Relaxed structures from a DFT study of the reaction RuCl* → Ru* + Cl* on Al-terminated RuAl(100) precovered with 5.6 CH3 per nm²

They can include metastable forms and reference structures, such as a clean host or a free molecule. Learned potentials proposed many of the starting structures, and made any amorphous part.

A slab (Al48C6H18Ru36), relaxed in rev-vdW-DF2 with the first 48 atoms held:
108
Lattice="10.7907 0 0 -4.1503 9.9606 0 0 0 25" pbc="T T F"
Al 0 0 6
Al 4.15 0.83 6
Al 8.3 1.66 6
Al 1.66 2.49 6
Al 5.81 3.32 6
Al -0.83 4.15 6
Al 3.32 4.98 6
Al 7.471 5.81 6
Al 0.83 6.64 6
Al 4.98 7.471 6
Al -1.66 8.3 6
Al 2.49 9.131 6
Ru 2.075 0.415 7.496
Ru 6.225 1.245 7.496
Ru -0.415 2.075 7.496
Ru 3.735 2.905 7.496
Ru 7.886 3.735 7.496
Ru 1.245 4.565 7.496
Ru 5.395 5.395 7.496
Ru -1.245 6.225 7.496
Ru 2.905 7.056 7.496
Ru 7.055 7.886 7.496
Ru 0.415 8.716 7.496
Ru 4.565 9.546 7.496
Al 0 0 8.993
Al 4.15 0.83 8.993
Al 8.3 1.66 8.993
Al 1.66 2.49 8.993
Al 5.81 3.32 8.993
Al -0.83 4.15 8.993
Al 3.32 4.98 8.993
Al 7.471 5.81 8.993
Al 0.83 6.64 8.993
Al 4.98 7.471 8.993
Al -1.66 8.3 8.993
Al 2.49 9.131 8.993
Ru 2.075 0.415 10.489
Ru 6.225 1.245 10.489
Ru -0.415 2.075 10.489
Ru 3.735 2.905 10.489
Ru 7.886 3.735 10.489
Ru 1.245 4.565 10.489
Ru 5.395 5.395 10.489
Ru -1.245 6.225 10.489
Ru 2.905 7.056 10.489
Ru 7.055 7.886 10.489
Ru 0.415 8.716 10.489
Ru 4.565 9.546 10.489
Al 4.14 0.821 11.995
Al 8.283 1.667 11.971
Al 1.654 2.504 11.971
Al 5.817 3.306 11.971
Al -0.812 4.144 11.971
Al 3.33 4.989 11.995
Al 7.468 5.819 11.988
Al 0.816 6.656 11.996
Al 4.961 7.465 11.979
Al -1.641 8.306 11.979
Al 2.504 9.115 11.996
Al -4.147 9.952 11.988
Ru 2.066 0.423 13.509
Ru 6.183 1.185 13.537
Ru -0.419 2.038 13.512
Ru 3.735 2.905 13.497
Ru 7.889 3.773 13.512
Ru 1.288 4.625 13.537
Ru 5.404 5.388 13.509
Ru -1.254 6.214 13.506
Ru 7.055 7.886 13.512
Ru 4.575 9.557 13.505
Ru 2.842 7.032 13.563
Ru 0.478 8.739 13.564
Al 1.657 2.516 14.749
Al 5.814 3.294 14.748
Al 4.953 7.464 14.734
Al -1.633 8.306 14.735
Al 8.266 1.674 14.75
Al -0.796 4.136 14.751
Al 4.101 0.841 15.093
Al 3.37 4.969 15.093
Al 7.465 5.84 15.079
Al 0.763 6.658 15.113
Al 2.558 9.113 15.113
Al 6.645 9.931 15.079
C 3.965 0.959 17.086
C 3.509 4.853 17.085
C 7.452 5.856 17.078
C 0.507 6.583 17.096
C 2.815 9.189 17.096
C 6.657 9.914 17.078
H 7.391 0.201 17.402
H 3.14 1.623 17.395
H 4.339 4.194 17.394
H 0.071 5.614 17.402
H -0.193 7.363 17.443
H 3.524 8.415 17.441
H 1.04 0.035 17.482
H 10.226 0.79 17.502
H 4.886 1.357 17.544
H 2.591 4.449 17.545
H 7.974 4.98 17.501
H 6.425 5.843 17.481
H 7.949 6.751 17.489
H 6.223 8.986 17.487
H 3.689 5.837 17.551
H -0.371 9.936 17.552
H 1.44 6.712 17.662
H 1.883 9.05 17.663
